Relaxed structures from a DFT study of Si2H6 adsorbed on Si0.5Ge0.5(100)-(2×1), with one Cl on each dimer atom

They can include metastable forms and reference structures, such as a clean host or a free molecule. Learned potentials proposed many of the starting structures, and made any amorphous part.

A slab (Cl8Ge28H22Si30), relaxed in r2SCAN+rVV10 with the first 32 atoms held:
88
Lattice="11.0667 0 0 0 11.0667 0 0 0 32" pbc="T T F"
H 3.596 0.844 5.008
H 9.13 0.837 5.006
H 4.705 1.918 5.013
H 10.255 1.961 5.027
H 0.814 3.579 5.035
H 6.37 3.603 5.013
H 1.926 4.693 5.019
H 7.489 4.716 5.039
H 9.122 6.337 5.039
H 3.593 6.367 5
H 4.722 7.495 5.027
H 10.248 7.492 5.04
H 0.82 9.111 5.042
H 6.348 9.117 5.04
H 1.931 10.231 5.012
H 7.464 10.232 5.009
Ge 2.767 0 5.954
Ge 8.3 0 5.954
Si 0 2.767 5.954
Ge 5.533 2.767 5.954
Ge 2.767 5.533 5.954
Si 8.3 5.533 5.954
Si 0 8.3 5.954
Si 5.533 8.3 5.954
Si 1.383 1.383 7.337
Ge 6.917 1.383 7.337
Si 4.15 4.15 7.337
Ge 9.683 4.15 7.337
Si 1.383 6.917 7.337
Si 6.917 6.917 7.337
Ge 4.15 9.683 7.337
Ge 9.683 9.683 7.337
Si 2.725 2.805 8.668
Si 0.047 5.514 8.697
Ge 5.537 5.533 8.717
Ge 2.753 8.28 8.735
Si 8.259 8.301 8.682
Si 5.546 11.047 8.709
Ge 0.002 0.043 8.757
Ge 8.331 2.743 8.778
Ge 4.115 1.383 9.985
Ge 9.66 6.897 9.987
Si 1.366 4.127 10.12
Si 6.938 4.162 10.06
Si 1.401 9.701 10.059
Si 9.714 1.401 10.215
Ge 4.162 6.922 10.208
Ge 6.904 9.664 10.155
Ge 5.537 2.774 11.366
Si 8.281 5.538 11.374
Ge 11.055 8.32 11.366
Si 2.772 11.056 11.373
Si 0.034 2.767 11.564
Ge 2.728 5.492 11.591
Si 5.536 8.306 11.628
Ge 8.336 11.062 11.611
Si 1.436 1.297 12.817
Si 6.967 6.843 12.842
Si 4.104 9.768 12.847
Ge 6.833 1.415 12.925
Ge 4.219 4.098 12.932
Ge 9.654 4.228 12.865
Ge 1.294 6.964 12.921
Si 9.771 9.629 12.891
Si 5.015 0.446 14.128
Ge 3.269 2.182 14.11
Ge 7.761 3.323 14.134
Si 6.038 5.093 14.123
Ge 8.809 7.779 14.078
Ge 2.247 8.882 14.093
Si 0.48 10.611 14.07
Si 10.546 6.038 14.151
Cl 11.051 0.102 15.978
Cl 5.552 5.624 16.039
Cl 5.503 11.008 16.048
Cl 2.714 2.689 16.137
Cl 10.997 5.55 16.084
Cl 8.221 8.322 16.089
Cl 2.757 8.405 16.14
Cl 8.274 2.829 16.175
H 8.172 10.894 17.93
H 0.002 8.546 17.964
H 10.098 0.865 18.938
Si 9.116 10.824 19.075
Si 10.218 8.762 19.16
H 9.233 7.654 19.255
H 8.351 11.031 20.331
H 0.016 8.726 20.369

A slab (Cl8Ge28H22Si30), relaxed in r2SCAN+rVV10 with the first 32 atoms held:
88
Lattice="11.0667 0 0 0 11.0667 0 0 0 32" pbc="T T F"
H 3.596 0.844 5.008
H 9.13 0.837 5.006
H 4.705 1.918 5.013
H 10.255 1.961 5.027
H 0.814 3.579 5.035
H 6.37 3.603 5.013
H 1.926 4.693 5.019
H 7.489 4.716 5.039
H 9.122 6.337 5.039
H 3.593 6.367 5
H 4.722 7.495 5.027
H 10.248 7.492 5.04
H 0.82 9.111 5.042
H 6.348 9.117 5.04
H 1.931 10.231 5.012
H 7.464 10.232 5.009
Ge 2.767 0 5.954
Ge 8.3 0 5.954
Si 0 2.767 5.954
Ge 5.533 2.767 5.954
Ge 2.767 5.533 5.954
Si 8.3 5.533 5.954
Si 0 8.3 5.954
Si 5.533 8.3 5.954
Si 1.383 1.383 7.337
Ge 6.917 1.383 7.337
Si 4.15 4.15 7.337
Ge 9.683 4.15 7.337
Si 1.383 6.917 7.337
Si 6.917 6.917 7.337
Ge 4.15 9.683 7.337
Ge 9.683 9.683 7.337
Si 2.725 2.804 8.668
Si 0.047 5.514 8.697
Ge 5.537 5.533 8.717
Ge 2.753 8.28 8.735
Si 8.258 8.302 8.682
Si 5.546 11.048 8.71
Ge 0.001 0.044 8.757
Ge 8.331 2.743 8.779
Ge 4.114 1.382 9.988
Ge 9.661 6.898 9.986
Si 1.365 4.126 10.12
Si 6.937 4.163 10.062
Si 1.4 9.7 10.059
Si 9.713 1.4 10.216
Ge 4.163 6.924 10.208
Ge 6.904 9.666 10.156
Ge 5.537 2.774 11.369
Si 8.283 5.54 11.372
Ge 11.054 8.322 11.365
Si 2.77 11.053 11.375
Si 0.033 2.766 11.564
Ge 2.727 5.493 11.588
Si 5.537 8.309 11.629
Ge 8.336 11.061 11.615
Si 1.431 1.293 12.819
Si 6.972 6.848 12.841
Ge 6.832 1.416 12.931
Ge 4.217 4.101 12.931
Ge 9.654 4.229 12.863
Ge 1.294 6.964 12.918
Si 9.773 9.628 12.895
Si 4.103 9.768 12.851
Si 5.011 0.449 14.133
Ge 3.264 2.183 14.102
Ge 7.76 3.328 14.133
Si 6.039 5.098 14.115
Si 10.549 6.036 14.149
Ge 8.812 7.78 14.088
Ge 2.248 8.877 14.097
Si 0.481 10.607 14.081
Cl 11.048 0.068 15.995
Cl 5.559 5.659 16.025
Cl 2.674 2.69 16.121
Cl 11.013 5.544 16.078
Cl 8.253 8.323 16.106
Cl 2.758 8.381 16.14
Cl 5.48 11.019 16.06
Cl 8.274 2.854 16.178
H 2.627 5.328 17.899
H 5.522 2.999 17.988
H 4.515 6.386 18.956
Si 3.542 5.267 19.067
Si 4.664 3.217 19.179
H 3.69 2.101 19.28
H 2.743 5.466 20.304
H 5.524 3.201 20.391

A slab (Cl8Ge28H22Si30), relaxed in r2SCAN+rVV10 with the first 32 atoms held:
88
Lattice="11.0667 0 0 0 11.0667 0 0 0 32" pbc="T T F"
H 3.596 0.844 5.008
H 9.13 0.837 5.006
H 4.705 1.918 5.013
H 10.255 1.961 5.027
H 0.814 3.579 5.035
H 6.37 3.603 5.013
H 1.926 4.693 5.019
H 7.489 4.716 5.039
H 9.122 6.337 5.039
H 3.593 6.367 5
H 4.722 7.495 5.027
H 10.248 7.492 5.04
H 0.82 9.111 5.042
H 6.348 9.117 5.04
H 1.931 10.231 5.012
H 7.464 10.232 5.009
Ge 2.767 0 5.954
Ge 8.3 0 5.954
Si 0 2.767 5.954
Ge 5.533 2.767 5.954
Ge 2.767 5.533 5.954
Si 8.3 5.533 5.954
Si 0 8.3 5.954
Si 5.533 8.3 5.954
Si 1.383 1.383 7.337
Ge 6.917 1.383 7.337
Si 4.15 4.15 7.337
Ge 9.683 4.15 7.337
Si 1.383 6.917 7.337
Si 6.917 6.917 7.337
Ge 4.15 9.683 7.337
Ge 9.683 9.683 7.337
Si 2.725 2.804 8.668
Si 0.047 5.514 8.696
Ge 5.537 5.533 8.718
Ge 2.753 8.28 8.735
Si 8.258 8.302 8.682
Si 5.546 11.048 8.71
Ge 0.002 0.043 8.757
Ge 8.331 2.743 8.779
Ge 4.115 1.383 9.988
Ge 9.662 6.898 9.986
Si 1.366 4.126 10.12
Si 6.938 4.163 10.062
Si 1.401 9.702 10.06
Si 9.714 1.401 10.216
Ge 4.163 6.923 10.208
Ge 6.904 9.666 10.157
Ge 5.538 2.774 11.37
Si 8.284 5.541 11.372
Ge 11.055 8.322 11.365
Si 2.771 11.055 11.377
Si 0.034 2.767 11.565
Ge 2.728 5.493 11.589
Si 5.537 8.309 11.629
Ge 8.338 11.062 11.615
Si 1.432 1.295 12.822
Si 6.972 6.848 12.84
Ge 6.833 1.416 12.931
Ge 4.217 4.1 12.931
Ge 9.654 4.23 12.863
Ge 1.295 6.965 12.919
Si 9.774 9.628 12.895
Si 4.105 9.768 12.852
Si 5.013 0.449 14.132
Ge 3.267 2.183 14.105
Ge 7.761 3.328 14.134
Si 6.038 5.099 14.115
Si 10.549 6.037 14.149
Ge 8.812 7.78 14.088
Ge 2.25 8.877 14.097
Si 0.482 10.607 14.081
Cl 11.05 0.07 15.995
Cl 5.558 5.662 16.024
Cl 2.703 2.685 16.133
Cl 11.015 5.543 16.077
Cl 8.253 8.324 16.106
Cl 2.759 8.385 16.141
Cl 5.48 11.021 16.062
Cl 8.274 2.856 16.179
H 2.589 5.362 17.832
H 5.61 3.225 18.173
H 4.369 6.566 18.92
Si 3.447 5.406 19.042
Si 4.66 3.421 19.297
H 3.738 2.258 19.36
H 2.579 5.621 20.229
H 5.436 3.479 20.563

A slab (Cl8Ge28H22Si30), relaxed in r2SCAN+rVV10 with the first 32 atoms held:
88
Lattice="11.0667 0 0 0 11.0667 0 0 0 32" pbc="T T F"
H 3.596 0.844 5.008
H 9.13 0.837 5.006
H 4.705 1.918 5.013
H 10.255 1.961 5.027
H 0.814 3.579 5.035
H 6.37 3.603 5.013
H 1.926 4.693 5.019
H 7.489 4.716 5.039
H 9.122 6.337 5.039
H 3.593 6.367 5
H 4.722 7.495 5.027
H 10.248 7.492 5.04
H 0.82 9.111 5.042
H 6.348 9.117 5.04
H 1.931 10.231 5.012
H 7.464 10.232 5.009
Ge 2.767 0 5.954
Ge 8.3 0 5.954
Si 0 2.767 5.954
Ge 5.533 2.767 5.954
Ge 2.767 5.533 5.954
Si 8.3 5.533 5.954
Si 0 8.3 5.954
Si 5.533 8.3 5.954
Si 1.383 1.383 7.337
Ge 6.917 1.383 7.337
Si 4.15 4.15 7.337
Ge 9.683 4.15 7.337
Si 1.383 6.917 7.337
Si 6.917 6.917 7.337
Ge 4.15 9.683 7.337
Ge 9.683 9.683 7.337
Si 2.724 2.804 8.667
Si 0.048 5.511 8.696
Ge 5.535 5.537 8.716
Ge 2.752 8.281 8.739
Si 8.257 8.302 8.68
Si 5.544 11.049 8.708
Ge 0.001 0.043 8.758
Ge 8.336 2.742 8.78
Ge 4.112 1.382 9.986
Ge 9.659 6.897 9.98
Si 1.367 4.124 10.122
Si 6.939 4.167 10.052
Si 1.401 9.706 10.064
Si 9.72 1.402 10.222
Ge 4.159 6.92 10.215
Ge 6.902 9.665 10.152
Ge 5.539 2.78 11.352
Si 8.279 5.543 11.367
Ge 11.051 8.318 11.36
Si 2.764 11.065 11.383
Si 0.049 2.76 11.577
Ge 2.734 5.476 11.599
Si 5.531 8.315 11.629
Ge 8.331 11.062 11.608
Si 6.96 6.848 12.837
Si 1.469 1.314 12.857
Ge 6.816 1.416 12.91
Ge 4.207 4.049 12.936
Ge 9.653 4.227 12.852
Ge 1.29 6.955 12.912
Si 9.769 9.631 12.884
Si 4.099 9.78 12.851
Si 4.985 0.479 14.125
Ge 7.757 3.32 14.11
Si 6.032 5.083 14.096
Si 10.526 6.045 14.133
Ge 8.8 7.788 14.076
Ge 2.241 8.871 14.078
Si 0.478 10.611 14.067
Ge 3.238 2.207 14.241
Cl 11.02 0.049 15.987
Cl 5.609 5.616 16.036
Cl 5.604 10.959 16.002
Cl 10.916 5.562 16.088
Cl 2.752 8.298 16.111
Cl 8.269 8.312 16.108
Cl 8.257 2.837 16.163
H 2.682 4.539 16.257
Si 2.795 3.073 16.428
H 1.547 2.515 16.994
H 2.783 0.183 17.271
H 3.969 2.743 17.269
H 4.023 9.767 18.743
Si 2.968 10.797 18.665
Cl 1.198 9.997 19.326
H 3.304 0.886 19.525

A slab (Cl8Ge28H22Si30), relaxed in r2SCAN+rVV10 with the first 32 atoms held:
88
Lattice="11.0667 0 0 0 11.0667 0 0 0 32" pbc="T T F"
H 3.596 0.844 5.008
H 9.13 0.837 5.006
H 4.705 1.918 5.013
H 10.255 1.961 5.027
H 0.814 3.579 5.035
H 6.37 3.603 5.013
H 1.926 4.693 5.019
H 7.489 4.716 5.039
H 9.122 6.337 5.039
H 3.593 6.367 5
H 4.722 7.495 5.027
H 10.248 7.492 5.04
H 0.82 9.111 5.042
H 6.348 9.117 5.04
H 1.931 10.231 5.012
H 7.464 10.232 5.009
Ge 2.767 0 5.954
Ge 8.3 0 5.954
Si 0 2.767 5.954
Ge 5.533 2.767 5.954
Ge 2.767 5.533 5.954
Si 8.3 5.533 5.954
Si 0 8.3 5.954
Si 5.533 8.3 5.954
Si 1.383 1.383 7.337
Ge 6.917 1.383 7.337
Si 4.15 4.15 7.337
Ge 9.683 4.15 7.337
Si 1.383 6.917 7.337
Si 6.917 6.917 7.337
Ge 4.15 9.683 7.337
Ge 9.683 9.683 7.337
Si 2.724 2.81 8.67
Si 0.048 5.513 8.696
Ge 5.534 5.534 8.716
Ge 2.754 8.278 8.736
Si 8.258 8.301 8.684
Si 5.545 11.05 8.708
Ge 0.004 0.04 8.754
Ge 8.33 2.744 8.78
Ge 4.111 1.382 9.984
Ge 9.665 6.896 9.986
Si 1.371 4.137 10.127
Si 6.931 4.163 10.059
Si 1.398 9.696 10.059
Si 9.719 1.4 10.208
Ge 4.161 6.918 10.212
Ge 6.895 9.661 10.157
Ge 5.53 2.776 11.368
Si 8.278 5.541 11.366
Ge 11.064 8.307 11.371
Si 2.77 11.052 11.366
Si 0.041 2.765 11.555
Ge 2.722 5.509 11.616
Si 5.521 8.309 11.636
Ge 8.344 11.054 11.597
Si 1.436 1.291 12.81
Ge 9.662 4.23 12.843
Si 6.968 6.849 12.839
Ge 6.844 1.411 12.906
Ge 4.217 4.101 12.949
Si 9.778 9.624 12.877
Si 4.061 9.751 12.854
Ge 1.32 7.011 12.967
Si 5.029 0.424 14.089
Ge 3.281 2.156 14.099
Ge 7.779 3.312 14.114
Si 6.065 5.081 14.108
Si 10.548 6.038 14.129
Ge 8.815 7.782 14.076
Si 0.494 10.59 14.051
Ge 2.274 8.895 14.227
Cl 10.961 0.109 15.936
Cl 5.526 10.948 16.009
Cl 10.935 5.486 16.068
Cl 5.648 5.593 16.052
Cl 8.277 8.309 16.108
Cl 2.716 2.537 16.166
Cl 8.256 2.826 16.167
Si 2.641 8.664 16.579
H 3.888 7.908 16.821
H 2.775 5.541 17.144
H 1.451 7.964 17.108
H 2.729 10.038 17.121
Si 2.778 5.003 18.517
H 1.575 4.179 18.757
H 4.013 4.236 18.78
Cl 2.731 6.61 19.808
